Relaxed structures from a DFT study of an adatom of H on free-standing monolayer PdS2 (pentagonal)

They can include metastable forms and reference structures, such as a clean host or a free molecule. Learned potentials proposed many of the starting structures, and made any amorphous part.

A slab (HPd24S48, charge -2, net moment 1 μB), relaxed in r2SCAN+rVV10:
73
Lattice="16.2222 11.0517 0 -16.2222 11.0517 0 0 0 17" pbc="T T F"
S -1.147 12.246 7.233
S -1.168 17.674 7.182
S 2.682 9.539 7.333
S -2.757 15.032 7.277
S 4.274 6.727 7.373
S -2.753 9.466 7.388
S -6.591 12.235 7.391
S 4.29 12.343 7.411
S -8.165 15.03 7.423
S -1.147 6.7 7.533
S 9.7 6.758 7.46
S 8.152 9.538 7.523
S -8.182 9.473 7.641
S 2.673 15.148 7.554
S 2.653 3.96 7.654
S -6.561 6.716 7.672
S 8.109 15.025 7.718
S -11.976 12.216 7.781
S 9.752 12.27 7.805
S -2.721 3.933 7.863
Pd -3.296 11.645 7.944
Pd -0.601 14.4 7.936
S 4.225 17.87 7.912
Pd -0.588 8.895 8.018
Pd 4.817 8.897 8.001
Pd 2.12 11.692 7.97
Pd -6.006 14.397 7.999
Pd -3.303 17.141 8.029
Pd 7.536 6.147 8.06
Pd 2.138 6.164 8.127
S -1.08 1.209 8.215
Pd 4.825 3.364 8.228
Pd -5.996 8.898 8.189
Pd -8.69 11.659 8.221
Pd 7.543 11.661 8.219
Pd 4.798 14.449 8.236
Pd -3.288 6.138 8.294
Pd 10.274 8.874 8.257
S -13.616 9.505 8.256
Pd -8.7 6.125 8.367
Pd 2.04 17.216 8.416
Pd -0.564 3.423 8.542
S 13.728 9.5 8.461
Pd 10.243 14.433 8.456
Pd -11.397 8.922 8.605
S -0.042 11.069 8.563
S -3.833 13.798 8.586
S -0.188 16.564 8.614
S 5.386 5.555 8.705
S 1.577 8.346 8.653
S 6.968 8.292 8.712
S 5.351 11.047 8.673
S -5.419 11.073 8.679
Pd -14.065 11.721 8.716
S 1.506 13.819 8.67
S -5.442 16.516 8.699
S -3.814 8.33 8.795
Pd 12.95 11.65 8.782
S -9.209 13.846 8.799
S 0.012 5.631 8.91
S 6.941 13.783 8.922
S -5.424 5.563 9.001
S -9.196 8.286 9.037
S 5.382 16.548 9.045
S 1.628 2.889 9.131
S 10.765 10.975 9.114
S -10.775 11.105 9.085
S -3.907 19.148 9.063
S -3.855 2.797 9.216
Pd -0.483 20.055 9.467
S 0.099 0.206 9.624
S 1.635 19.225 9.588
H -0.951 18.606 9.818

A slab (HPd24S48, charge -2, net moment 1 μB), relaxed in r2SCAN+rVV10:
73
Lattice="16.2222 11.0517 0 -16.2222 11.0517 0 0 0 17" pbc="T T F"
S -1.324 1.366 7.267
S -2.792 4.072 7.533
S -1.133 6.796 7.667
S 2.639 3.94 7.796
S 4.26 6.731 7.796
S -6.564 6.785 7.784
S -8.154 9.521 7.848
S 2.669 9.508 7.783
S -2.739 9.559 7.786
S -1.121 12.301 7.842
S 9.684 12.273 7.831
S 8.053 15.042 7.812
S 9.702 6.777 7.885
S 8.108 9.514 7.854
S -12.004 12.241 7.873
S -6.54 12.307 7.863
S 4.267 12.275 7.854
S -8.133 15.045 7.854
S 2.667 15.033 7.911
S -2.698 15.082 7.935
S 13.668 9.561 7.99
S -1.073 17.835 8.04
S 4.252 17.795 7.987
Pd -0.668 3.418 8.138
S -13.579 9.45 8.102
Pd -3.288 6.184 8.316
Pd 12.933 11.732 8.33
Pd 2.095 6.114 8.396
Pd -0.593 8.916 8.401
Pd 10.236 14.456 8.377
Pd 4.786 3.352 8.484
Pd -8.689 6.145 8.495
Pd 7.534 6.146 8.486
Pd -5.98 8.93 8.451
Pd 4.814 8.885 8.452
Pd 10.279 8.939 8.499
Pd 2.121 11.647 8.488
Pd -8.695 11.676 8.494
Pd -3.278 11.695 8.483
Pd 7.537 11.666 8.488
Pd 4.824 14.412 8.533
Pd -5.97 14.457 8.519
H -0.583 0.602 8.62
Pd -11.393 8.884 8.615
Pd -0.566 14.425 8.574
Pd -3.25 17.231 8.583
Pd -14.093 11.613 8.676
Pd 2.133 17.153 8.676
S -3.803 2.84 8.898
Pd -0.491 19.923 8.864
S 1.403 2.736 9.004
S -5.406 5.544 9.005
S -0.079 5.511 8.953
S 1.541 8.264 9.039
S 5.365 5.517 9.085
S -3.824 8.311 9.071
S 6.977 8.298 9.122
S -0.036 11.043 9.126
S 5.382 11.035 9.113
S -5.422 11.069 9.121
S 10.837 11.099 9.129
S -9.261 13.831 9.126
S 6.998 13.819 9.137
S -9.208 8.3 9.176
S -10.839 11.066 9.16
S -3.825 13.835 9.188
S 1.58 13.781 9.19
S -5.416 16.612 9.174
S 5.41 16.555 9.205
S -3.796 19.402 9.189
S -0.024 16.541 9.32
S 1.638 19.263 9.466
S 0.145 21.985 9.733

A slab (HPd24S48, charge +1), relaxed in HSE06:
73
Lattice="16.2796 11.0471 0 -16.2796 11.0471 0 0 0 17" pbc="T T F"
S -1.195 1.284 7.331
S -2.723 3.993 7.423
S 2.743 4.002 7.402
S 4.301 6.747 7.432
S 9.719 6.736 7.436
S -1.142 6.75 7.432
S -13.548 9.503 7.399
S 2.713 9.505 7.431
S 8.128 9.497 7.426
S 13.506 9.458 7.375
S -1.134 12.258 7.443
S 4.299 12.262 7.43
S 9.713 12.272 7.416
S -8.143 15.021 7.447
S -2.731 15.006 7.434
S 2.712 15.02 7.43
S 8.136 15.027 7.448
S -1.135 17.753 7.403
S 4.318 17.77 7.425
S -6.558 6.742 7.453
S -8.14 9.505 7.462
S -2.719 9.502 7.453
S -11.951 12.261 7.454
S -6.556 12.257 7.465
Pd -0.555 3.393 8.021
Pd 12.976 11.642 7.998
Pd -14.098 11.677 8.04
Pd 2.157 17.173 8.044
Pd -0.597 19.905 7.984
Pd 4.874 3.376 8.072
Pd -8.705 6.129 8.085
Pd -3.287 6.137 8.077
Pd 2.15 6.141 8.051
Pd 7.573 6.13 8.071
Pd -11.412 8.881 8.063
Pd -5.992 8.891 8.094
Pd -0.565 8.896 8.073
Pd 4.862 8.897 8.067
Pd 10.276 8.89 8.06
Pd -8.703 11.656 8.101
Pd -3.282 11.652 8.089
Pd 2.148 11.655 8.063
Pd 7.57 11.652 8.059
Pd -5.995 14.412 8.083
Pd -0.572 14.411 8.06
Pd 4.861 14.413 8.069
Pd 10.284 14.42 8.067
Pd -3.287 17.164 8.058
S 0.013 22.073 8.389
S 1.573 19.331 8.64
S -3.842 2.747 8.671
S 1.611 2.796 8.66
S -5.436 5.524 8.716
S -0.005 5.531 8.682
S 5.423 5.528 8.7
S -9.272 8.281 8.716
S -3.841 8.284 8.72
S 1.59 8.289 8.697
S 7.011 8.286 8.699
S -10.851 11.03 8.725
S -5.429 11.043 8.731
S 0 11.047 8.704
S 5.423 11.048 8.697
S 10.842 11.05 8.67
S -9.261 13.816 8.725
S -3.846 13.804 8.718
S 1.58 13.808 8.693
S 7.009 13.801 8.703
S -5.431 16.567 8.7
S 0.007 16.565 8.678
S 5.425 16.562 8.71
S -3.858 19.316 8.689
H -0.328 0.252 9.669

A slab (HPd24S48, net moment 1 μB), relaxed in HSE06:
73
Lattice="16.2796 11.0471 0 -16.2796 11.0471 0 0 0 17" pbc="T T F"
S -1.256 1.344 7.304
S -2.764 4.044 7.408
S -6.594 6.777 7.516
S -1.143 6.776 7.504
S -2.734 9.541 7.53
S 8.107 15.037 7.548
S 4.27 6.729 7.62
S -8.181 9.529 7.594
S 2.705 9.498 7.567
S 8.145 9.503 7.615
S -6.594 12.296 7.602
S -1.144 12.293 7.57
S 4.29 12.268 7.578
S 9.724 12.268 7.579
S -8.169 15.042 7.638
S 2.701 15.03 7.618
S -2.716 15.076 7.649
S 2.657 3.947 7.68
S 9.718 6.766 7.654
S -12.078 12.245 7.729
S 4.278 17.798 7.703
S 13.693 9.528 7.842
S -1.095 17.844 7.798
S -13.618 9.482 7.909
Pd -0.641 3.397 8.078
Pd -3.303 6.175 8.105
Pd 10.268 14.445 8.14
Pd -8.718 6.142 8.205
Pd 2.108 6.128 8.23
Pd -6.017 8.922 8.17
Pd -0.587 8.916 8.161
Pd 4.848 8.892 8.22
Pd -3.296 11.683 8.191
Pd 2.138 11.651 8.199
Pd 7.574 11.659 8.213
Pd 13.02 11.715 8.19
Pd 4.854 14.414 8.23
Pd 4.811 3.361 8.305
Pd 7.558 6.144 8.266
Pd 10.299 8.921 8.272
Pd -8.738 11.675 8.255
Pd -6.012 14.439 8.251
Pd -0.575 14.423 8.261
Pd -3.27 17.214 8.331
Pd -11.431 8.891 8.362
Pd 2.154 17.147 8.367
Pd -14.169 11.636 8.552
S -3.848 2.831 8.711
S -5.444 5.555 8.747
Pd -0.51 19.911 8.663
S -0.064 5.539 8.789
S -3.862 8.312 8.779
S 1.552 8.292 8.816
S 5.42 11.048 8.833
S -5.444 11.063 8.825
S -0.019 11.056 8.816
S 7.011 13.813 8.832
S 1.459 2.78 8.935
S 5.402 5.524 8.887
S -9.255 8.288 8.879
S 6.997 8.3 8.876
S -10.869 11.056 8.95
S 10.867 11.089 8.868
S -9.298 13.82 8.898
S -3.859 13.823 8.863
S 1.578 13.789 8.859
S -5.435 16.586 8.903
S 5.441 16.553 8.897
S 0.002 16.533 8.99
S -3.854 19.363 8.978
S 1.647 19.233 9.19
H -0.742 0.671 9.498
S 0.238 21.859 9.696

A slab (HPd24S48, net moment 1 μB), relaxed in HSE06:
73
Lattice="16.2796 11.0471 0 -16.2796 11.0471 0 0 0 17" pbc="T T F"
S -1.26 1.39 7.394
S 13.454 9.501 7.493
S -1.164 17.65 7.583
S 2.75 4.028 7.711
S -2.774 4.05 7.694
S -13.51 9.481 7.721
S 9.681 12.294 7.743
S 9.693 6.731 7.775
S -1.163 6.791 7.807
S 4.296 6.766 7.813
S 2.696 9.521 7.841
S 8.092 9.519 7.767
S -11.912 12.282 7.778
S 4.279 12.276 7.841
S -2.74 14.98 7.829
S 2.705 15.021 7.821
S 8.107 15.052 7.843
S 4.314 17.788 7.826
S -6.577 6.77 7.885
S -8.145 9.517 7.929
S -2.74 9.52 7.917
S -1.155 12.244 7.888
S -6.562 12.265 7.924
S -8.15 15.028 7.857
Pd -0.597 19.864 8.123
Pd -0.604 3.435 8.221
Pd -14.106 11.686 8.21
Pd 12.953 11.674 8.17
Pd 10.256 8.896 8.332
Pd -3.303 17.156 8.326
S -0.001 22.063 8.326
Pd 4.868 3.394 8.431
Pd 7.556 6.144 8.449
Pd 2.138 6.152 8.401
Pd 7.553 11.669 8.43
Pd 10.265 14.435 8.412
Pd 2.137 17.185 8.384
Pd -8.721 6.146 8.513
Pd -3.305 6.16 8.455
Pd -11.403 8.905 8.465
Pd -0.578 8.909 8.5
Pd 4.848 8.911 8.459
Pd -8.714 11.671 8.54
Pd 2.133 11.667 8.488
Pd -6.007 14.429 8.509
Pd -0.575 14.401 8.461
Pd 4.85 14.425 8.476
Pd -6.002 8.907 8.558
Pd -3.301 11.661 8.557
S -3.849 19.355 8.846
S -3.845 2.759 8.936
S 1.556 2.774 8.855
S 10.861 11.054 8.932
S -0.018 5.525 8.998
S -0.037 16.58 8.962
S 1.577 19.358 8.961
S -5.441 5.519 9.102
S 5.406 5.545 9.086
S 1.578 8.284 9.09
S 7.003 8.303 9.062
S -10.879 11.063 9.114
S -0.007 11.05 9.149
S 5.415 11.059 9.096
S -9.284 13.835 9.133
S 1.576 13.825 9.103
S 7 13.813 9.101
S -5.437 16.604 9.06
S 5.403 16.575 9.121
S -9.281 8.291 9.174
S -3.851 8.286 9.175
S -5.446 11.058 9.205
S -3.859 13.826 9.154
H -0.334 0.235 9.606

A slab (HPd24S48, net moment 1 μB), relaxed in HSE06:
73
Lattice="16.2796 11.0471 0 -16.2796 11.0471 0 0 0 17" pbc="T T F"
S -1.259 1.326 6.902
S -2.773 4.037 6.979
S 2.682 3.957 7.15
S 4.283 6.736 7.132
S -6.59 6.764 7.11
S -1.151 6.775 7.053
S -2.735 9.533 7.111
S 2.706 9.506 7.124
S 9.711 12.267 7.145
S 8.104 15.033 7.145
S 9.72 6.756 7.176
S -8.171 9.515 7.164
S 8.138 9.505 7.159
S -12.031 12.244 7.206
S -6.578 12.283 7.158
S -1.14 12.283 7.156
S 4.289 12.269 7.169
S -8.156 15.034 7.161
S 2.703 15.024 7.216
S -2.715 15.052 7.208
S 13.652 9.513 7.283
S -1.104 17.806 7.297
S 4.284 17.784 7.276
S -13.596 9.469 7.385
Pd -0.64 3.397 7.602
Pd 2.122 6.127 7.733
Pd -3.301 6.166 7.684
Pd -0.585 8.908 7.725
Pd 12.996 11.703 7.716
Pd 10.267 14.437 7.725
Pd 4.829 3.363 7.799
Pd -8.716 6.137 7.801
Pd 7.562 6.137 7.787
Pd -6.011 8.911 7.755
Pd 4.85 8.89 7.768
Pd 10.291 8.911 7.799
Pd 2.138 11.65 7.784
Pd -8.724 11.668 7.8
Pd -3.293 11.674 7.775
Pd 7.567 11.655 7.787
Pd -6.006 14.431 7.799
Pd -0.573 14.415 7.839
Pd 4.855 14.411 7.83
Pd -11.423 8.885 7.9
Pd -3.275 17.198 7.854
Pd 2.151 17.152 7.927
Pd -14.134 11.634 7.97
Pd -0.524 19.899 8.071
S -3.847 2.812 8.28
S -5.438 5.542 8.34
S -0.044 5.531 8.305
S 1.485 2.772 8.385
S 5.405 5.521 8.399
S -3.856 8.303 8.365
S 1.559 8.279 8.356
S 6.998 8.288 8.412
S -0.017 11.043 8.398
S 5.418 11.037 8.414
S -5.442 11.056 8.401
S 10.856 11.071 8.414
S -9.29 13.82 8.421
S -3.86 13.817 8.436
S 7.012 13.804 8.428
S -5.438 16.583 8.438
S -9.254 8.289 8.456
S -10.863 11.058 8.467
S 1.576 13.786 8.455
S -0.006 16.539 8.537
S 5.439 16.552 8.492
S -3.849 19.357 8.474
S 1.618 19.264 8.672
S 0.095 22 8.847
H 0.514 21.692 10.098

A slab (HPd24S48, charge -1), relaxed in HSE06:
73
Lattice="16.2796 11.0471 0 -16.2796 11.0471 0 0 0 17" pbc="T T F"
S -1.283 1.317 6.858
S -2.769 4.019 6.971
S -1.136 6.767 7.037
S -2.741 9.538 7.043
S -6.592 6.76 7.078
S -8.185 9.519 7.118
S 2.7 9.503 7.126
S -6.596 12.297 7.104
S -1.141 12.298 7.091
S 8.098 15.03 7.134
S 2.649 3.944 7.221
S 4.272 6.734 7.16
S 9.71 6.775 7.184
S 8.14 9.517 7.205
S -12.078 12.256 7.224
S 4.287 12.269 7.169
S 9.711 12.251 7.2
S -8.17 15.049 7.155
S 2.701 15.032 7.185
S -2.713 15.084 7.158
S 4.271 17.797 7.276
S -1.103 17.862 7.328
S -13.618 9.468 7.444
S 13.705 9.572 7.378
Pd -0.656 3.396 7.619
Pd -3.295 6.161 7.646
Pd -6.018 8.917 7.695
Pd -0.598 8.914 7.685
Pd -3.295 11.685 7.694
Pd 10.264 14.434 7.724
Pd 4.808 3.365 7.83
Pd -8.718 6.139 7.776
Pd 2.107 6.128 7.768
Pd 7.554 6.145 7.802
Pd 4.84 8.891 7.787
Pd 10.296 8.923 7.838
Pd -8.737 11.673 7.761
Pd 2.129 11.654 7.76
Pd 7.558 11.663 7.821
Pd 12.983 11.724 7.778
Pd -6.012 14.442 7.756
Pd -0.58 14.429 7.79
Pd 4.849 14.415 7.817
Pd -3.274 17.223 7.844
Pd -11.432 8.892 7.903
Pd 2.144 17.151 7.928
Pd -14.167 11.631 8.037
Pd -0.5 19.927 8.184
S -3.848 2.834 8.299
S -5.426 5.54 8.302
S -0.057 5.538 8.329
S -3.864 8.315 8.3
S -5.442 11.063 8.324
S -0.033 11.055 8.346
S 1.433 2.753 8.441
S 5.399 5.523 8.424
S -9.253 8.295 8.424
S 1.533 8.285 8.352
S 6.988 8.291 8.439
S 5.401 11.041 8.432
S -9.297 13.816 8.407
S -3.86 13.826 8.363
S 1.564 13.792 8.413
S 7.002 13.82 8.429
S -5.436 16.586 8.414
S -10.873 11.068 8.451
S 10.847 11.072 8.494
S -0.016 16.542 8.523
S 5.439 16.556 8.473
S -3.835 19.373 8.496
S 1.636 19.242 8.736
S 0.151 21.97 9.133
H 0.876 21.417 10.142

A slab (HPd24S48, charge -1), relaxed in HSE06:
73
Lattice="16.2796 11.0471 0 -16.2796 11.0471 0 0 0 17" pbc="T T F"
S -1.377 1.385 7.286
S -2.797 4.06 7.537
S -1.145 6.791 7.683
S 2.67 3.938 7.821
S 4.282 6.737 7.816
S -6.607 6.777 7.783
S 2.702 9.512 7.824
S -2.741 9.554 7.788
S 9.697 12.256 7.839
S 8.078 15.039 7.832
S 9.722 6.766 7.888
S -8.18 9.52 7.877
S 8.141 9.513 7.872
S -12.03 12.239 7.903
S -6.578 12.296 7.866
S -1.137 12.299 7.88
S 4.283 12.276 7.907
S -8.153 15.04 7.872
S 13.716 9.555 8.005
S 2.699 15.03 7.981
S -2.702 15.071 7.956
Pd -0.679 3.419 8.139
S -1.094 17.824 8.074
S 4.273 17.79 8.057
S -13.592 9.446 8.162
Pd -3.302 6.175 8.297
Pd 12.959 11.728 8.325
Pd 2.113 6.117 8.391
Pd -6.013 8.918 8.437
Pd -0.593 8.913 8.393
Pd 10.255 14.441 8.361
Pd 4.818 3.36 8.493
Pd -8.718 6.141 8.514
Pd 7.56 6.142 8.489
Pd 4.844 8.889 8.467
Pd 10.301 8.926 8.501
Pd 2.133 11.649 8.511
Pd -8.723 11.674 8.51
Pd -3.293 11.685 8.479
Pd 7.56 11.659 8.499
Pd -6.004 14.443 8.516
Pd -0.57 14.42 8.594
Pd 4.854 14.412 8.576
Pd -3.269 17.219 8.588
H -0.586 0.6 8.715
Pd -11.415 8.887 8.661
Pd -14.128 11.611 8.693
Pd 2.146 17.151 8.715
S -3.846 2.839 8.863
S -0.057 5.518 8.924
Pd -0.489 19.915 8.87
S 1.413 2.74 8.992
S -5.424 5.535 8.964
S -3.857 8.304 9.025
S 1.542 8.262 9.024
S 5.397 5.523 9.087
S 6.993 8.289 9.113
S -0.023 11.035 9.107
S 5.413 11.031 9.136
S -5.44 11.057 9.094
S 10.858 11.085 9.12
S -9.299 13.825 9.124
S 7.018 13.809 9.14
S -9.237 8.293 9.191
S -10.86 11.074 9.181
S -3.861 13.824 9.16
S 1.575 13.777 9.208
S 5.451 16.549 9.243
S -5.439 16.598 9.154
S -3.826 19.394 9.164
S -0.015 16.54 9.314
S 1.637 19.262 9.48
S 0.177 21.968 9.714

A slab (HPd24S48, charge +1), relaxed in rev-vdW-DF2:
73
Lattice="16.3053 11.1023 0 -16.3053 11.1023 0 0 0 17" pbc="T T F"
S -1.214 1.302 7.297
S -2.755 4.031 7.386
S 2.73 4.032 7.372
S -6.582 6.792 7.435
S -1.157 6.803 7.386
S 4.302 6.797 7.404
S 9.726 6.786 7.44
S 13.511 9.52 7.385
S -13.584 9.557 7.417
S -2.745 9.571 7.426
S 2.702 9.571 7.406
S 8.125 9.56 7.421
S -11.976 12.334 7.446
S -1.147 12.339 7.436
S 4.296 12.342 7.427
S 9.717 12.347 7.41
S -8.172 15.112 7.442
S -2.751 15.1 7.446
S 2.699 15.111 7.443
S 8.126 15.118 7.442
S -1.147 17.853 7.425
S 4.314 17.873 7.441
S -8.174 9.568 7.455
S -6.577 12.336 7.458
Pd -0.577 3.416 8.003
Pd 2.139 6.181 8.035
Pd 12.985 11.715 8.015
Pd -0.61 20.015 8.033
Pd 4.865 3.402 8.083
Pd -8.733 6.172 8.109
Pd -3.306 6.18 8.068
Pd 7.57 6.173 8.09
Pd -11.442 8.936 8.102
Pd -6.017 8.948 8.102
Pd 10.28 8.948 8.088
Pd -0.582 8.951 8.064
Pd 4.855 8.952 8.074
Pd -14.133 11.747 8.065
Pd -8.731 11.727 8.121
Pd -3.301 11.724 8.105
Pd 2.137 11.724 8.079
Pd 7.569 11.721 8.082
Pd -6.018 14.496 8.109
Pd -0.585 14.494 8.097
Pd 4.855 14.497 8.102
Pd 10.286 14.505 8.078
Pd -3.306 17.264 8.1
Pd 2.146 17.269 8.093
S 0.001 22.192 8.429
S -3.858 2.776 8.7
S 1.594 2.823 8.683
S -5.46 5.562 8.746
S -0.024 5.567 8.683
S 5.41 5.565 8.732
S -3.856 8.334 8.744
S 1.579 8.334 8.711
S 7.009 8.335 8.742
S -0.018 11.104 8.739
S 5.412 11.108 8.742
S 10.841 11.116 8.72
S 1.57 19.432 8.718
S -9.29 8.33 8.769
S -10.883 11.097 8.777
S -5.455 11.104 8.771
S -9.287 13.894 8.77
S -3.863 13.879 8.774
S 1.573 13.877 8.752
S 7.012 13.877 8.754
S -5.46 16.657 8.759
S -0.011 16.651 8.753
S 5.419 16.652 8.773
S -3.875 19.426 8.752
H -0.385 0.316 9.703

A slab (HPd24S48, net moment 1 μB), relaxed in r2SCAN+rVV10:
73
Lattice="16.2222 11.0517 0 -16.2222 11.0517 0 0 0 17" pbc="T T F"
S -1.235 1.324 6.824
S -2.785 4.057 6.913
S -1.147 6.789 7.007
S 2.645 3.954 7.146
S 4.264 6.74 7.12
S -6.57 6.776 7.087
S -8.161 9.527 7.147
S -2.741 9.55 7.081
S 2.687 9.513 7.105
S 8.107 9.514 7.15
S -6.562 12.297 7.146
S -1.134 12.299 7.139
S 9.69 12.281 7.128
S 8.066 15.045 7.133
S 9.691 6.768 7.172
S -12.023 12.248 7.209
S 4.279 12.28 7.154
S -8.143 15.047 7.151
S 2.681 15.035 7.21
S -2.71 15.074 7.206
S 13.641 9.526 7.324
S -1.08 17.834 7.339
S 4.263 17.797 7.274
S -13.585 9.473 7.425
Pd -0.653 3.389 7.553
Pd 2.1 6.129 7.732
Pd -3.295 6.179 7.659
Pd -5.999 8.923 7.75
Pd -0.591 8.917 7.711
Pd 12.991 11.719 7.722
Pd 10.233 14.45 7.72
Pd 4.79 3.363 7.808
Pd -8.691 6.145 7.803
Pd 7.53 6.145 7.794
Pd 4.83 8.895 7.768
Pd 10.264 8.923 7.806
Pd -8.711 11.678 7.801
Pd -3.289 11.688 7.77
Pd 2.127 11.655 7.786
Pd 7.546 11.664 7.791
Pd -5.993 14.444 7.805
Pd 4.836 14.42 7.836
Pd -11.397 8.894 7.917
Pd -0.573 14.425 7.856
Pd -3.259 17.217 7.88
Pd -14.125 11.64 8.009
Pd 2.139 17.154 7.961
Pd -0.508 19.915 8.173
S -3.813 2.829 8.265
S -0.072 5.528 8.291
S -5.426 5.554 8.346
S 1.447 2.774 8.413
S 5.371 5.522 8.418
S -3.841 8.313 8.368
S 1.549 8.282 8.367
S 6.977 8.295 8.434
S -0.03 11.048 8.409
S 5.393 11.043 8.428
S -5.438 11.066 8.416
S 10.836 11.087 8.419
S -9.268 13.828 8.44
S 6.993 13.812 8.45
S -9.224 8.297 8.474
S -10.85 11.068 8.494
S -3.846 13.828 8.456
S 1.577 13.787 8.482
S -5.426 16.595 8.465
S 5.41 16.562 8.517
S -3.828 19.375 8.517
S -0.013 16.538 8.597
S 1.633 19.255 8.765
S 0.099 21.995 9.078
H 0.758 21.552 10.176

A slab (HPd24S48, net moment 1 μB), relaxed in rev-vdW-DF2:
73
Lattice="16.3053 11.1023 0 -16.3053 11.1023 0 0 0 17" pbc="T T F"
S -1.229 1.317 6.811
S -2.788 4.073 6.873
S -6.605 6.808 7.045
S -1.15 6.819 6.962
S -2.748 9.595 7.035
S 2.661 3.968 7.114
S 4.284 6.769 7.068
S 9.743 6.796 7.125
S -8.2 9.57 7.111
S 2.705 9.558 7.052
S 8.155 9.556 7.09
S 4.299 12.34 7.107
S 9.739 12.339 7.075
S -6.598 12.353 7.104
S -1.141 12.359 7.1
S -8.179 15.114 7.105
S 8.113 15.115 7.088
S -12.091 12.301 7.183
S -2.717 15.146 7.175
S 2.699 15.108 7.183
S 13.726 9.568 7.304
S -1.084 17.918 7.325
S 4.282 17.88 7.254
S -13.652 9.517 7.415
Pd -0.651 3.4 7.526
Pd -3.306 6.204 7.624
Pd 2.114 6.155 7.696
Pd 4.858 8.933 7.72
Pd -6.027 8.961 7.715
Pd -0.59 8.956 7.67
Pd -3.303 11.739 7.737
Pd 2.141 11.706 7.748
Pd 7.587 11.714 7.742
Pd 13.065 11.768 7.706
Pd 10.289 14.513 7.681
Pd 4.817 3.375 7.779
Pd -8.732 6.169 7.775
Pd 7.572 6.17 7.751
Pd 10.318 8.961 7.762
Pd -8.754 11.729 7.773
Pd -6.021 14.507 7.772
Pd -0.574 14.489 7.834
Pd 4.864 14.483 7.807
Pd -11.453 8.932 7.906
Pd -3.274 17.293 7.861
Pd -14.196 11.692 8.008
Pd 2.153 17.231 7.955
S -3.832 2.837 8.239
Pd -0.508 20.001 8.179
S -0.065 5.549 8.268
S -5.445 5.572 8.316
S -3.86 8.345 8.336
S 1.558 8.316 8.334
S 1.454 2.786 8.41
S 5.405 5.544 8.387
S 7.013 8.328 8.394
S -5.459 11.11 8.389
S -0.023 11.092 8.382
S 5.428 11.086 8.391
S 10.896 11.131 8.378
S -9.315 13.887 8.416
S -3.868 13.885 8.436
S 7.031 13.866 8.418
S -5.452 16.664 8.443
S -9.269 8.328 8.46
S -10.898 11.115 8.484
S 1.584 13.842 8.466
S 5.448 16.629 8.503
S -3.854 19.459 8.501
S -0.008 16.606 8.596
S 1.641 19.337 8.774
S 0.103 22.093 9.082
H 0.766 21.637 10.189

A slab (HPd24S48, charge -1), relaxed in rev-vdW-DF2:
73
Lattice="16.3053 11.1023 0 -16.3053 11.1023 0 0 0 17" pbc="T T F"
S -1.369 1.395 7.279
S -2.805 4.084 7.562
S -1.145 6.827 7.707
S 2.672 3.97 7.834
S -6.607 6.812 7.795
S 4.289 6.774 7.842
S -2.746 9.599 7.797
S 2.702 9.559 7.843
S 9.719 12.326 7.845
S 8.096 15.117 7.835
S 9.737 6.804 7.878
S -8.193 9.571 7.865
S 8.147 9.565 7.878
S -12.048 12.312 7.891
S 4.294 12.337 7.9
S -6.584 12.361 7.855
S -1.134 12.359 7.867
S -8.173 15.121 7.868
S -2.711 15.148 7.922
S 2.699 15.108 7.948
S 13.732 9.607 7.979
S -1.092 17.92 8.035
S 4.282 17.885 8.007
S -13.624 9.504 8.111
Pd -0.67 3.435 8.173
Pd -3.309 6.206 8.349
Pd 2.114 6.149 8.446
Pd -0.593 8.957 8.438
Pd 12.983 11.781 8.354
Pd 10.275 14.513 8.409
Pd 4.826 3.379 8.526
Pd -8.733 6.173 8.529
Pd 7.571 6.173 8.521
Pd 4.852 8.934 8.511
Pd -6.021 8.963 8.468
Pd 10.317 8.968 8.517
Pd -8.736 11.73 8.523
Pd -3.297 11.743 8.497
Pd 2.136 11.708 8.536
Pd 7.572 11.719 8.53
Pd -6.014 14.515 8.528
H -0.582 0.601 8.632
Pd -11.436 8.933 8.646
Pd -0.571 14.493 8.591
Pd 4.86 14.485 8.581
Pd -3.274 17.302 8.58
Pd -14.15 11.674 8.687
Pd 2.149 17.24 8.695
S -3.84 2.842 8.942
Pd -0.498 20.013 8.857
S 1.412 2.746 9.046
S -0.066 5.53 8.996
S -5.437 5.561 9.045
S -3.858 8.343 9.093
S 1.547 8.301 9.105
S -5.452 11.112 9.142
S 5.404 5.544 9.158
S -9.256 8.332 9.221
S 7.009 8.326 9.176
S -10.883 11.121 9.213
S -0.028 11.091 9.161
S 5.418 11.087 9.192
S 10.884 11.133 9.166
S 1.581 13.849 9.237
S -9.31 13.886 9.171
S -3.862 13.892 9.189
S 7.029 13.878 9.189
S -5.447 16.677 9.188
S -3.829 19.481 9.192
S -0.018 16.621 9.325
S 5.447 16.635 9.261
S 1.639 19.36 9.482
S 0.162 22.081 9.721
